Relaxed crystal structures

Cd4SiS6 (Cc), relaxed in r2SCAN+rVV10:
{"group": "Cc", "cell": {"a": 12.338, "b": 7.044, "c": 12.353, "beta": 110.42}, "sites": [["Cd", "4a", 0, 0.0786, 0], ["Cd", "4a", 0.1306, 0.303, 0.3439], ["Cd", "4a", 0.3139, 0.3869, 0.6924], ["Cd", "4a", 0.343, 0.1061, 0.0056], ["Si", "4a", 0.0655, 0.2323, 0.7547], ["S", "4a", 0.1072, 0.4744, 0.6727], ["S", "4a", 0.1382, 0.0108, 0.2071], ["S", "4a", 0.1405, 0.2766, 0.9361], ["S", "4a", 0.321, 0.2488, 0.5066], ["S", "4a", 0.3835, 0.2604, 0.2059], ["S", "4a", 0.4471, 0.2704, 0.8861]]}

Ag3TeS (P-1), relaxed in r2SCAN+rVV10:
{"group": "P-1", "cell": {"a": 5.92, "b": 6.783, "c": 7.04, "alpha": 61.01, "beta": 67.95, "gamma": 64.42}, "sites": [["Ag", "2i", 0.0535, 0.2368, 0.1396], ["Ag", "2i", 0.1146, 0.1845, 0.6026], ["Ag", "2i", 0.3963, 0.8585, 0.9694], ["Te", "2i", 0.3732, 0.838, 0.423], ["S", "2i", 0.1578, 0.5678, 0.177]]}
